Relaxed structures from a DFT study of interstitial H near the interface of SiO2 on Si0.75Ge0.25(001) strained to Si

They can include metastable forms and reference structures, such as a clean host or a free molecule. Learned potentials proposed many of the starting structures, and made any amorphous part.

A periodic cell (Ge20H7O69Si113, net moment 1 μB), relaxed in HSE06:
209
Lattice="10.8886 0 0 0 10.8886 0 0.5327 0.1803 30.2467" pbc="T T T"
O 2.847 8.153 0.152
O 8.319 2.709 0.271
Si 8.873 9.18 0.503
Si 1.74 7.029 0.629
Si 1.226 1.174 0.69
Si 4.412 4.084 0.653
Si 7.36 7.334 0.714
Si 3.942 9.286 0.653
Si 7.229 1.577 0.775
Si 9.449 3.766 0.837
H 10.227 8.649 1.02
Si 2.858 5.372 1.875
Si 8.335 5.534 1.95
Si 5.565 8.173 1.974
Si 2.812 10.885 1.971
Si 5.687 2.755 2.072
Si 8.263 10.838 2.068
Si 0.071 2.586 2.154
Si 0.439 7.952 2.29
Si 4.209 1.377 3.32
Si 1.511 4.044 3.32
Si 4.204 6.755 3.295
Si 7.023 4.145 3.393
Si 9.688 6.765 3.421
Si 6.862 9.525 3.406
Si 9.635 1.242 3.483
Si 1.584 9.553 3.469
Si 2.885 2.738 4.714
Si 2.937 8.149 4.739
Si 8.307 8.183 4.723
Si 8.336 2.726 4.757
Ge 0.142 5.362 4.779
Ge 5.56 5.431 4.755
Ge 5.511 10.884 4.786
Ge 0.134 10.815 4.855
Ge 1.54 6.805 6.14
Ge 1.538 1.38 6.168
Ge 6.944 1.391 6.16
Si 9.676 4.008 6.198
Si 4.207 4.059 6.156
Ge 6.967 6.824 6.161
Si 4.212 9.477 6.201
Si 9.626 9.463 6.202
Si 5.566 2.739 7.543
Si 2.885 5.425 7.544
Si 8.325 5.402 7.523
Si 11.018 8.135 7.538
Si 2.868 10.854 7.545
Si 8.306 10.874 7.545
Si 0.146 2.7 7.58
Si 5.592 8.176 7.57
Si 9.65 1.349 8.924
Si 4.203 1.37 8.872
Si 1.533 4.054 8.901
Si 6.963 4.065 8.896
Si 4.218 6.814 8.914
Si 9.666 6.773 8.882
Si 1.493 9.495 8.889
Si 6.953 9.524 8.916
Si 8.323 8.146 10.229
Si 2.902 2.726 10.272
Si 8.313 2.733 10.291
Ge 5.587 5.421 10.289
Ge 11.022 5.394 10.273
Si 2.864 8.186 10.276
Ge 11.009 10.839 10.298
Ge 5.543 10.9 10.272
Ge 1.547 1.358 11.675
Ge 6.904 1.409 11.708
Si 4.232 4.056 11.694
Si 9.666 4.054 11.699
Ge 1.527 6.784 11.68
Ge 6.987 6.821 11.695
Si 9.615 9.457 11.653
Si 4.175 9.558 11.679
Si 11.05 2.711 13.037
Si 10.951 8.098 13.014
Si 5.563 8.228 12.99
Si 8.238 10.809 12.982
Si 2.927 5.421 13.065
Si 8.346 5.422 13.09
Si 2.871 10.894 13.132
Si 5.545 2.776 13.162
Si 9.62 1.282 14.236
Si 1.433 9.429 14.318
Si 1.563 4.049 14.395
Si 4.276 6.881 14.365
Si 6.884 9.521 14.418
Si 6.984 4.132 14.495
Si 9.65 6.797 14.491
Si 4.189 1.415 14.555
Si 10.902 10.751 15.578
Si 8.384 2.645 15.676
Si 2.817 8.153 15.696
Ge 11.101 5.41 15.794
Ge 5.779 5.742 15.837
Si 8.266 8.21 15.794
Si 3.023 2.969 15.936
Ge 5.588 10.914 15.893
O 1.063 0.878 16.317
Si 10.077 3.623 16.952
Si 7.309 1.166 17.134
Si 4.21 4.598 17.068
Si 1.82 6.569 17.111
Si 3.964 9.614 17.083
Si 9.414 9.752 17.07
Si 0.805 2.017 17.436
O 2.313 2.626 17.43
Ge 6.936 7.187 17.503
O 3.031 5.6 17.635
O 8.374 10.905 17.626
H 3.03 10.541 17.775
O 5.03 3.981 18.33
H 9.629 4.003 18.302
O 6.822 2.03 18.428
O 1.102 7.21 18.422
O 9.998 8.961 18.381
Si 5.337 8.584 18.615
O 11.187 1.262 18.772
Si 6.329 3.417 19.095
O 7.551 4.49 19.152
O 9.594 6.433 19.195
Si 10.636 7.684 19.152
Si 8.015 6.04 19.382
O 5.919 9.882 19.454
O 4.755 7.561 19.766
Si 10.916 1.284 20.358
O 5.846 3.121 20.591
O 11.049 8.18 20.633
O 9.332 1.227 20.737
O 0.669 2.648 20.9
O 4.641 0.82 21.023
O 7.749 6.351 20.966
Si 5.633 10.441 20.951
O 0.699 10.82 20.957
O 3.257 3.013 21.225
Si 4.565 7.705 21.371
Si 4.709 2.378 21.455
O 1.588 5.005 21.646
Si 10.934 9.478 21.586
O 7.038 10.921 21.556
O 3.043 7.302 21.725
Si 8.59 0.282 21.837
Si 1.786 3.386 21.791
O 4.929 9.234 21.779
O 9.354 9.746 21.837
O 5.533 6.721 22.198
Si 7.025 6.151 22.405
Si 2.325 6.118 22.557
O 6.985 4.594 22.864
O 5.199 2.579 22.986
O 0.783 9.205 22.986
O 8.72 0.968 23.284
O 1.54 2.848 23.289
O 3.469 5.3 23.352
O 7.723 6.999 23.595
O 1.33 6.745 23.656
Si 6.196 3.544 23.821
H 1.975 3.264 24.037
Si 0.66 8.12 24.169
O 10.015 7.822 24.486
Si 8.07 1.242 24.726
O 7.196 2.598 24.658
O 5.338 4.405 24.89
Si 3.923 5.168 24.883
Si 8.584 7.283 24.933
O 7.157 10.853 25.167
O 2.754 4.263 25.549
O 1.361 8.688 25.489
O 4.046 6.62 25.558
O 9.303 1.49 25.741
O 8.749 5.896 25.763
O 7.937 8.426 25.889
O 5.421 8.858 25.991
H 2.804 10.661 26.137
Si 6.859 9.604 26.164
O 0.733 2.792 26.33
Si 4.513 7.692 26.675
Si 2.115 9.483 26.672
Si 10.147 2.317 26.832
Si 2.005 3.645 26.835
O 9.338 3.676 27.192
Si 8.948 5.249 27.23
O 3.21 8.434 27.289
O 3.053 2.678 27.588
O 5.254 4.151 27.669
O 6.894 10.234 27.661
O 1.588 4.866 27.797
O 5.335 6.838 27.792
O 1.036 9.981 27.779
O 5.278 1.448 28.004
O 7.553 5.392 28.02
O 10.133 6.074 27.995
O 10.394 1.296 28.066
Si 4.504 2.84 28.272
Si 5.979 5.45 28.335
Si 6.113 0.264 28.739
Si 10.937 10.818 28.747
Si 0.551 5.561 28.817
O 9.687 9.878 29.206
O 1.339 6.74 29.597
H 7.552 7.217 29.557
O 5.114 10.193 29.577
O 7.174 0.997 29.702
O 10.915 4.437 29.84
H 2.344 2.198 29.895
O 4.348 3.136 29.857
O 5.761 5.336 29.942
O 0.794 0.282 30.139

A periodic cell (Ge20H7O69Si113, charge -1), relaxed in HSE06:
209
Lattice="10.8886 0 0 0 10.8886 0 0.5327 0.1803 30.2467" pbc="T T T"
Si 3.362 9.679 0.037
O 2.791 8.132 0.084
O 8.323 2.716 0.325
Si 1.647 7.078 0.602
Si 4.398 4.118 0.66
Si 1.195 1.338 0.756
Si 7.255 1.555 0.797
Si 9.108 9.091 0.788
Si 9.402 3.821 0.893
Si 7.353 7.434 0.868
Si 2.781 0.057 1.931
Si 2.852 5.453 1.884
Si 5.472 8.397 1.929
Si 8.279 5.566 1.994
Si 0.085 8.187 1.972
Si 5.676 2.757 2.064
Si 8.279 10.836 2.139
Si 10.905 2.673 2.233
Si 4.286 6.834 3.246
Si 4.222 1.361 3.305
Si 1.542 4.084 3.336
Si 1.49 9.532 3.322
Si 7.003 4.137 3.412
Si 9.707 6.795 3.397
Si 6.874 9.481 3.436
Si 9.615 1.275 3.535
Si 2.901 8.163 4.64
Si 2.904 2.738 4.703
Ge 5.531 5.439 4.741
Si 8.343 8.19 4.746
Si 8.316 2.747 4.794
Ge 0.166 5.408 4.772
Ge 0.147 10.804 4.827
Ge 5.54 10.885 4.778
Ge 1.533 1.387 6.142
Ge 1.559 6.844 6.129
Ge 6.959 6.827 6.139
Si 4.165 9.499 6.134
Ge 6.929 1.402 6.181
Si 4.209 4.062 6.159
Si 9.675 4.056 6.18
Si 9.647 9.473 6.214
Si 2.883 5.438 7.531
Si 8.316 5.426 7.52
Si 0.147 8.152 7.546
Si 5.555 8.188 7.516
Si 2.86 10.868 7.528
Si 8.307 10.882 7.542
Si 0.138 2.718 7.55
Si 5.558 2.751 7.559
Si 4.196 1.374 8.87
Si 9.649 1.366 8.911
Si 1.527 4.063 8.883
Si 6.966 4.077 8.897
Si 4.217 6.825 8.899
Si 9.666 6.788 8.876
Si 1.503 9.511 8.893
Si 6.929 9.525 8.883
Si 8.307 8.157 10.209
Si 2.893 2.735 10.261
Si 8.313 2.741 10.287
Ge 5.586 5.434 10.28
Ge 11.016 5.397 10.262
Si 2.869 8.194 10.273
Ge 5.538 10.901 10.262
Ge 11.007 10.854 10.287
Si 9.604 9.468 11.634
Ge 1.543 1.368 11.67
Ge 6.902 1.41 11.697
Si 4.229 4.064 11.681
Si 9.665 4.06 11.695
Ge 1.524 6.788 11.667
Ge 6.986 6.829 11.687
Si 4.177 9.563 11.677
Si 11.046 2.715 13.034
Si 10.943 8.103 12.998
Si 5.563 8.232 12.987
Si 8.237 10.815 12.978
Si 5.542 2.779 13.149
Si 2.923 5.426 13.056
Si 8.343 5.426 13.084
Si 2.867 10.899 13.124
Si 9.619 1.285 14.237
Si 1.425 9.432 14.305
Si 1.561 4.053 14.388
Si 4.272 6.884 14.358
Si 6.884 9.522 14.414
Si 4.188 1.417 14.545
Si 6.982 4.132 14.486
Si 9.648 6.799 14.483
Si 10.9 10.749 15.575
Si 8.379 2.645 15.676
Si 2.808 8.153 15.686
Ge 11.097 5.41 15.79
Ge 5.776 5.741 15.827
Si 8.263 8.208 15.79
Si 3.024 2.972 15.922
Ge 5.584 10.913 15.887
O 1.067 0.863 16.326
Si 10.079 3.616 16.95
Si 7.304 1.161 17.129
Si 4.207 4.6 17.058
Si 1.815 6.569 17.105
Si 3.963 9.606 17.076
Si 9.411 9.748 17.066
Si 0.814 2.013 17.435
O 2.319 2.626 17.42
Ge 6.934 7.177 17.496
O 3.028 5.602 17.63
O 8.373 10.903 17.625
H 3.035 10.53 17.783
O 5.022 3.976 18.322
H 9.643 3.996 18.305
O 6.808 2.017 18.427
O 1.098 7.206 18.421
O 9.994 8.958 18.381
Si 5.333 8.568 18.606
O 0.333 1.265 18.784
Si 6.318 3.408 19.087
O 7.546 4.473 19.137
Si 10.631 7.679 19.15
O 9.589 6.427 19.194
Si 8.01 6.024 19.373
O 5.916 9.866 19.446
O 4.75 7.549 19.761
Si 10.922 1.273 20.363
O 5.83 3.116 20.583
O 11.045 8.172 20.633
O 9.329 1.205 20.701
O 0.655 2.635 20.935
Si 5.628 10.428 20.941
O 4.634 0.808 21.005
O 7.744 6.313 20.96
O 0.695 10.808 20.972
O 3.245 2.995 21.228
Si 4.701 2.364 21.449
Si 4.567 7.689 21.368
O 7.033 10.915 21.541
Si 10.925 9.464 21.596
O 1.586 4.991 21.681
O 3.05 7.275 21.729
Si 8.587 0.276 21.814
Si 1.782 3.371 21.817
O 4.925 9.222 21.771
O 9.343 9.736 21.83
O 5.538 6.709 22.192
Si 7.023 6.12 22.403
Si 2.34 6.102 22.584
O 6.961 4.567 22.87
O 5.192 2.549 22.979
O 0.764 9.185 22.998
O 8.732 0.99 23.243
O 1.555 2.828 23.315
O 3.477 5.274 23.377
O 7.74 6.965 23.578
O 1.369 6.749 23.689
Si 6.182 3.509 23.829
H 1.976 3.256 24.066
Si 0.667 8.11 24.198
O 10.03 7.756 24.494
Si 8.082 1.212 24.697
O 7.189 2.559 24.651
O 5.319 4.35 24.906
Si 3.912 5.132 24.918
Si 8.591 7.227 24.93
O 7.18 10.795 25.075
O 1.346 8.708 25.511
O 2.726 4.231 25.569
O 4.064 6.59 25.575
O 9.314 1.449 25.708
O 8.723 5.828 25.742
O 7.947 8.382 25.865
O 5.442 8.856 26.011
Si 6.896 9.585 26.132
H 2.802 10.656 26.184
O 0.749 2.679 26.4
Si 4.535 7.679 26.685
Si 2.109 9.479 26.717
Si 10.133 2.232 26.857
Si 2.022 3.559 26.868
O 9.332 3.609 27.179
Si 8.956 5.19 27.216
O 3.217 8.41 27.28
O 3.125 2.62 27.569
O 7.026 10.285 27.583
O 5.285 4.151 27.675
O 5.372 6.831 27.786
O 1.024 9.961 27.818
O 1.598 4.753 27.85
O 10.175 6.011 27.914
O 5.366 1.45 28.025
O 7.586 5.375 28.037
O 10.285 1.174 28.071
Si 4.561 2.824 28.283
Si 6.011 5.449 28.352
Si 6.239 0.254 28.713
Si 0.544 5.508 28.813
Si 10.951 10.786 28.837
H 3.016 10.516 29.282
O 9.871 9.742 29.448
O 1.344 6.698 29.538
O 5.331 10.088 29.517
O 7.287 0.996 29.676
H 7.697 7.325 29.669
O 4.376 3.146 29.857
O 10.854 4.452 29.868
H 2.286 2.435 30.004
O 5.776 5.349 29.95
O 0.81 0.445 30.153

A periodic cell (Ge40H13O138Si226, charge +1), relaxed in HSE06:
417
Lattice="10.8886 10.8886 0 -10.8886 10.8886 0 0.5327 0.1803 30.2467" pbc="T T T"
O -8.065 8.19 0.167
O -2.558 2.706 0.265
O -2.559 13.593 0.265
Si 1.588 7.017 0.646
Si -6.945 9.31 0.637
Si -6.462 14.994 0.638
Si 4.413 15.013 0.633
Si 1.668 17.982 0.602
Si -1.751 9.108 0.745
Si 4.016 9.389 0.679
Si -9.601 12.148 0.711
Si 1.278 12.161 0.704
Si -3.431 7.365 0.776
Si -3.635 12.447 0.764
Si 7.257 12.452 0.775
Si -1.443 14.663 0.841
Si -3.414 18.256 0.768
Si -1.729 19.996 0.751
Si -1.443 3.769 0.854
Si 2.848 5.405 1.871
Si -5.302 8.196 1.95
Si 2.829 16.307 1.854
Si -2.564 5.513 1.983
Si 0.085 8.222 1.983
Si 5.603 8.175 1.959
Si -8.064 10.91 1.978
Si 2.803 10.928 1.996
Si 5.683 13.654 2.05
Si -2.562 16.402 1.985
Si 0.101 19.084 1.97
Si -2.593 10.847 2.102
Si 8.303 10.847 2.099
Si -5.206 13.639 2.06
Si 0.062 2.597 2.177
Si 0.06 13.496 2.176
Si 1.504 4.061 3.323
Si -6.679 6.776 3.264
Si 4.203 6.785 3.281
Si -9.414 9.541 3.348
Si -6.679 12.281 3.324
Si 4.224 12.292 3.328
Si 1.517 14.956 3.312
Si -3.891 4.141 3.402
Si -1.187 6.796 3.383
Si -4.03 9.544 3.407
Si 1.479 9.537 3.366
Si 6.863 9.555 3.41
Si -3.89 15.027 3.396
Si -1.182 17.69 3.376
Si -1.269 12.17 3.513
Si 9.622 12.167 3.522
Si -8.015 8.165 4.661
Si -2.588 8.185 4.713
Si 2.874 8.167 4.683
Si -8.007 13.641 4.715
Si 2.877 13.643 4.714
Ge -5.345 16.33 4.746
Ge 5.538 16.336 4.744
Si -2.586 19.068 4.71
Si -2.575 2.751 4.781
Ge 0.15 5.407 4.763
Ge 0.123 10.825 4.841
Ge -5.375 10.908 4.784
Ge 5.514 10.91 4.79
Si -2.576 13.639 4.781
Ge 0.151 16.293 4.754
Ge 0.131 21.704 4.838
Ge -3.941 6.834 6.147
Ge 1.536 6.822 6.145
Si -6.728 9.499 6.134
Si 4.164 9.504 6.145
Ge -3.941 17.726 6.149
Ge 1.54 17.713 6.132
Si -1.222 4.055 6.174
Si -1.274 9.474 6.188
Ge -9.37 12.278 6.153
Ge -3.957 12.292 6.175
Ge 1.523 12.279 6.154
Ge 6.935 12.295 6.18
Si -1.219 14.945 6.17
Si -6.695 14.965 6.153
Si 4.197 14.965 6.151
Si -1.274 20.364 6.185
Si -2.577 5.423 7.519
Si 2.878 5.437 7.548
Si -5.344 8.195 7.525
Si 0.114 8.153 7.534
Si 5.546 8.194 7.532
Si -8.036 10.867 7.529
Si -2.591 10.881 7.545
Si 2.85 10.869 7.536
Si 8.299 10.878 7.546
Si -5.338 13.646 7.546
Si 5.549 13.646 7.548
Si -2.577 16.31 7.517
Si 2.876 16.327 7.541
Si 0.115 19.038 7.526
Si 0.127 2.725 7.557
Si 0.125 13.614 7.556
Si 1.518 4.062 8.892
Si -1.238 6.79 8.877
Si 4.205 6.831 8.909
Si -3.968 9.53 8.89
Si 1.482 9.508 8.883
Si 6.922 9.531 8.893
Si -6.703 12.27 8.863
Si -1.252 12.259 8.911
Si 4.187 12.271 8.867
Si 9.637 12.259 8.911
Si -3.933 14.967 8.892
Si 1.518 14.952 8.889
Si 6.956 14.967 8.892
Si -1.237 17.678 8.874
Si 4.205 17.719 8.903
Si 1.482 20.396 8.877
Si -2.594 8.158 10.218
Si -2.592 19.044 10.218
Ge 0.121 5.407 10.266
Si 2.848 8.195 10.277
Ge -5.358 10.914 10.262
Ge 0.11 10.859 10.285
Ge 5.529 10.912 10.265
Si -8.004 13.621 10.269
Si -2.591 13.63 10.292
Si 2.882 13.622 10.269
Si 8.298 13.631 10.292
Ge -5.308 16.326 10.282
Ge 0.12 16.294 10.264
Ge 5.579 16.328 10.28
Si 2.848 19.084 10.273
Ge 0.112 21.747 10.283
Si -1.289 9.473 11.633
Si 9.601 9.472 11.632
Si -1.232 4.065 11.692
Ge -3.913 6.828 11.693
Ge 1.513 6.789 11.68
Si -6.725 9.569 11.668
Si 4.163 9.569 11.671
Ge -9.355 12.253 11.673
Ge -3.999 12.304 11.707
Ge 1.533 12.253 11.673
Ge 6.89 12.304 11.706
Si -6.666 14.954 11.68
Si -1.233 14.952 11.691
Si 4.223 14.956 11.678
Ge -3.912 17.716 11.695
Ge 1.513 17.678 11.677
Si 0.148 2.718 13.034
Si 0.045 8.112 13.007
Si -5.34 8.238 12.986
Si 5.547 8.236 12.987
Si -2.659 10.817 12.98
Si 8.231 10.816 12.978
Si 0.146 13.604 13.034
Si 0.046 18.998 13.006
Si -2.553 5.427 13.088
Si 2.918 5.422 13.064
Si -8.028 10.899 13.127
Si 2.859 10.899 13.128
Si -2.553 16.313 13.089
Si 2.917 16.311 13.062
Si -5.36 13.674 13.162
Si 5.529 13.675 13.158
Si -1.278 12.175 14.238
Si 9.612 12.176 14.234
Si 1.423 9.435 14.313
Si 1.425 20.323 14.311
Si 1.555 4.048 14.395
Si 4.261 6.885 14.361
Si -4.013 9.525 14.414
Si 6.877 9.524 14.411
Si 1.555 14.934 14.392
Si 4.263 17.775 14.358
Si -1.249 6.803 14.485
Si -3.913 15.021 14.494
Si 6.975 15.022 14.49
Si -1.248 17.689 14.485
Si -6.715 12.306 14.554
Si 4.175 12.308 14.55
Si 0.009 10.758 15.582
Si 10.898 10.758 15.577
Si 2.807 8.157 15.698
Si -2.513 13.533 15.683
Si 8.376 13.535 15.677
Si 2.808 19.044 15.696
Ge 0.205 5.414 15.791
Ge 5.769 5.747 15.834
Ge -5.117 5.75 15.831
Si -2.628 8.218 15.795
Si 8.258 8.215 15.792
Ge 0.204 16.294 15.79
Si 3.012 2.969 15.942
Ge -5.312 10.912 15.893
Ge 5.58 10.916 15.887
Si 3.014 13.858 15.938
O 1.062 0.892 16.302
O 1.065 11.781 16.303
Si -0.817 3.626 16.951
Si -0.815 14.508 16.958
Si 4.2 4.605 17.072
Si 1.809 6.575 17.112
Si -6.929 9.608 17.092
Si 3.961 9.617 17.084
Si -1.479 9.759 17.079
Si 9.408 9.756 17.071
Si -3.594 12.053 17.134
Si 7.298 12.055 17.129
Si 4.204 15.494 17.066
Si 1.81 17.457 17.103
Si 0.798 2.018 17.436
O 2.306 2.629 17.439
Si 0.806 12.903 17.442
O 2.312 13.518 17.437
Ge -3.954 7.186 17.499
Ge 6.93 7.186 17.498
O 3.02 5.606 17.635
O -2.523 10.911 17.628
O 8.366 10.909 17.622
O 3.023 16.493 17.63
H -7.863 10.537 17.781
H 3.028 10.547 17.775
H -1.262 4.008 18.302
O -5.873 14.873 18.335
H -1.26 14.894 18.308
O 5.023 14.874 18.327
O 1.096 7.222 18.423
O -0.898 8.97 18.394
O -4.088 12.915 18.427
O 6.808 12.918 18.422
O 1.092 18.102 18.411
O -0.9 19.852 18.382
Si -5.551 8.572 18.623
Si 5.334 8.579 18.614
O 0.292 1.248 18.764
O 0.316 12.126 18.773
O -3.34 4.486 19.139
Si -4.572 14.305 19.094
Si 6.322 14.307 19.089
O -3.346 15.372 19.139
Si -0.26 18.571 19.146
O -1.297 6.437 19.198
Si -0.256 7.69 19.16
O -1.303 17.319 19.189
Si -2.875 6.035 19.374
Si -2.88 16.921 19.373
O -4.97 9.875 19.455
O 5.922 9.874 19.454
O -6.109 7.546 19.784
O 4.756 7.555 19.768
Si 0.024 1.271 20.352
Si 0.039 12.156 20.359
O 0.16 8.178 20.646
O -5.047 14.014 20.595
O 5.843 14.014 20.587
O 0.159 19.058 20.628
O -1.547 12.096 20.73
O 9.329 12.107 20.736
O 0.67 2.636 20.889
Si 5.633 10.435 20.948
O 0.673 13.527 20.895
O -3.144 6.333 20.96
Si -5.249 10.434 20.953
O -10.195 10.809 20.958
O 0.709 10.811 20.982
O -6.238 11.703 21.025
O 4.642 11.704 21.011
O -3.145 17.218 20.96
O -7.631 13.884 21.236
O 3.259 13.891 21.235
Si -6.303 7.697 21.389
Si 4.57 7.7 21.373
Si 4.714 13.26 21.45
Si -6.175 13.259 21.46
O 1.602 4.99 21.639
Si 0.051 9.47 21.61
O -3.841 10.91 21.554
O 7.034 10.918 21.561
O 1.595 15.886 21.641
Si 0.038 20.354 21.583
O 3.049 7.293 21.732
O 3.064 18.177 21.736
Si 1.782 3.37 21.786
O -5.952 9.231 21.786
O 4.928 9.23 21.78
O 9.345 9.731 21.827
Si -2.292 11.166 21.838
Si 8.589 11.159 21.832
Si 1.785 14.267 21.789
O -1.526 9.743 21.869
O -5.33 6.731 22.235
O 5.539 6.718 22.206
Si -3.84 6.141 22.411
Si -3.861 17.023 22.402
Si 2.331 6.103 22.552
Si 2.334 16.993 22.557
O -3.894 4.588 22.883
O -3.908 15.472 22.879
O 0.782 9.189 23.017
O 5.215 13.448 22.979
O -5.688 13.457 22.993
O 0.765 20.077 22.988
O 1.52 2.841 23.286
O 8.729 11.835 23.285
O -2.171 11.874 23.277
O 1.528 13.735 23.289
O 3.473 5.3 23.369
O 3.47 16.167 23.358
O 1.326 6.717 23.65
O -3.086 6.986 23.574
O -3.145 17.868 23.585
O 1.336 17.62 23.654
Si -4.693 14.419 23.833
Si 6.204 14.412 23.822
H 1.97 3.248 24.029
H 1.969 14.152 24.033
Si 0.695 8.095 24.193
Si 0.667 18.992 24.172
O -0.858 18.681 24.525
O -0.819 7.809 24.598
Si -2.816 12.118 24.724
Si 8.075 12.105 24.723
O -3.699 13.472 24.68
O 7.202 13.462 24.662
Si 3.908 5.136 24.899
Si -2.275 7.252 24.944
O -5.558 15.279 24.904
O 5.333 15.255 24.895
Si 3.92 16.021 24.888
Si -2.295 18.13 24.931
O -3.715 10.826 25.156
O 7.157 10.821 25.158
O 2.737 4.214 25.543
O 1.488 8.627 25.492
O 2.745 15.11 25.545
O 1.387 19.564 25.481
O 4.011 6.578 25.623
O 4.051 17.467 25.577
O -1.58 12.348 25.742
O -2.148 5.843 25.75
O 9.299 12.335 25.753
O -2.151 16.732 25.751
O -2.95 8.386 25.89
O 7.921 8.376 25.887
O -5.461 8.844 25.96
O 5.408 8.839 25.989
Si -4.019 9.575 26.148
Si 6.865 9.571 26.148
H -8.046 10.64 26.12
H 2.909 10.604 26.172
O 0.751 2.687 26.39
O 0.762 13.58 26.384
Si -6.354 7.676 26.66
Si 4.549 7.655 26.691
Si 2.172 9.449 26.69
Si -8.741 9.467 26.66
Si 2.025 3.567 26.838
Si 2.032 14.466 26.839
Si -0.744 2.24 26.866
Si -0.733 13.136 26.855
O -1.529 3.625 27.209
Si -1.925 5.2 27.215
O -1.519 14.516 27.209
Si -1.905 16.094 27.216
O -7.651 8.417 27.284
O 3.266 8.409 27.416
O -7.772 13.528 27.574
O 3.117 13.522 27.572
O -3.975 10.199 27.65
O 6.908 10.195 27.652
O -5.588 15.049 27.665
O 5.288 15.061 27.656
O 1.612 4.783 27.811
O 5.395 6.84 27.81
O -5.498 6.854 27.776
O 1.09 9.941 27.785
O 1.617 15.67 27.82
O 1.078 20.858 27.771
O -0.717 6.034 27.938
O -0.702 16.931 27.932
O -3.293 5.376 28.045
O -5.529 12.348 27.995
O 5.365 12.359 27.985
O -3.277 16.265 28.049
O -0.536 12.075 28.076
O 10.336 12.083 28.096
Si -6.326 13.724 28.256
Si 4.562 13.738 28.252
Si -4.849 16.33 28.343
Si 6.017 16.355 28.33
Si -4.738 11.132 28.727
Si 6.165 11.155 28.714
Si 0.56 5.514 28.781
Si 0.125 10.776 28.789
Si 11.014 10.776 28.793
Si 0.581 16.428 28.791
H 3.321 8.405 29.228
O -0.97 9.754 29.415
O 9.914 9.755 29.418
O 1.384 6.716 29.513
O 5.107 10.221 29.543
O 1.393 17.618 29.519
H -3.165 7.304 29.588
O -5.777 10.207 29.554
H -3.183 18.202 29.585
O -3.666 11.835 29.703
O 7.221 11.834 29.712
O -6.491 14.04 29.838
O 4.405 14.037 29.836
O 0.028 4.467 29.87
O 0.019 15.361 29.857
O -5.098 16.25 29.948
O 5.776 16.262 29.936
H 2.371 2.381 29.983
H 2.387 13.268 29.979
O -9.94 11.243 30.098
O 0.969 11.235 30.083
O 3.338 8.38 30.223
